Relaxed crystal structures

BaFe4O7 (Pmmn), relaxed in r2SCAN+U:
{"group": "Pmmn", "origin": 2, "cell": {"a": 3.984, "b": 13.986, "c": 5.746}, "sites": [["Ba", "2a", 0.25, 0.25, 0.1305], ["Fe", "4e", 0.25, 0.5137, 0.8115], ["Fe", "4e", 0.25, 0.6335, 0.3538], ["O", "2b", 0.25, 0.75, 0.1957], ["O", "4e", 0.25, 0.1105, 0.6764], ["O", "4e", 0.25, 0.5122, 0.1535], ["O", "4e", 0.25, 0.6354, 0.6832]]}

BaFe2O4 (Pc), relaxed in r2SCAN+U:
{"group": "Pn", "cell": {"a": 7.943, "b": 5.61, "c": 5.528, "beta": 90.38}, "sites": [["Ba", "2a", 0.125, 0.2311, 0.48], ["Fe", "2a", 0.1273, 0.7883, -0.0054], ["Fe", "2a", 0.8772, 0.7043, 0.4912], ["O", "2a", 0.0728, 0.7766, 0.3236], ["O", "2a", 0.9328, 0.7225, 0.8167], ["O", "2a", 0.1894, 0.1053, 0.9366], ["O", "2a", 0.8124, 0.3973, 0.4107]]}

BaFe2O4 (Ima2), relaxed in r2SCAN+U:
{"group": "Ima2", "cell": {"a": 8.459, "b": 9.384, "c": 5.54}, "sites": [["Ba", "4b", 0.25, 0.4887, 0.24], ["Fe", "8c", 0.0326, 0.3305, 0.7376], ["O", "8c", 0.9626, 0.3269, 0.4169], ["O", "4a", 0, 0.5, 0.9074], ["O", "4b", 0.25, 0.3182, 0.7043]]}

BaFe2O4 (Ama2), relaxed in r2SCAN+U:
{"group": "Ama2", "cell": {"a": 8.963, "b": 9.324, "c": 5.456}, "sites": [["Ba", "4b", 0.25, 0.4995, 0.22], ["Fe", "8c", 0.0503, 0.3371, 0.7211], ["O", "8c", 0.9573, 0.3265, 0.4169], ["O", "4a", 0, 0.5, 0.9045], ["O", "4b", 0.25, 0.3541, 0.6369]]}
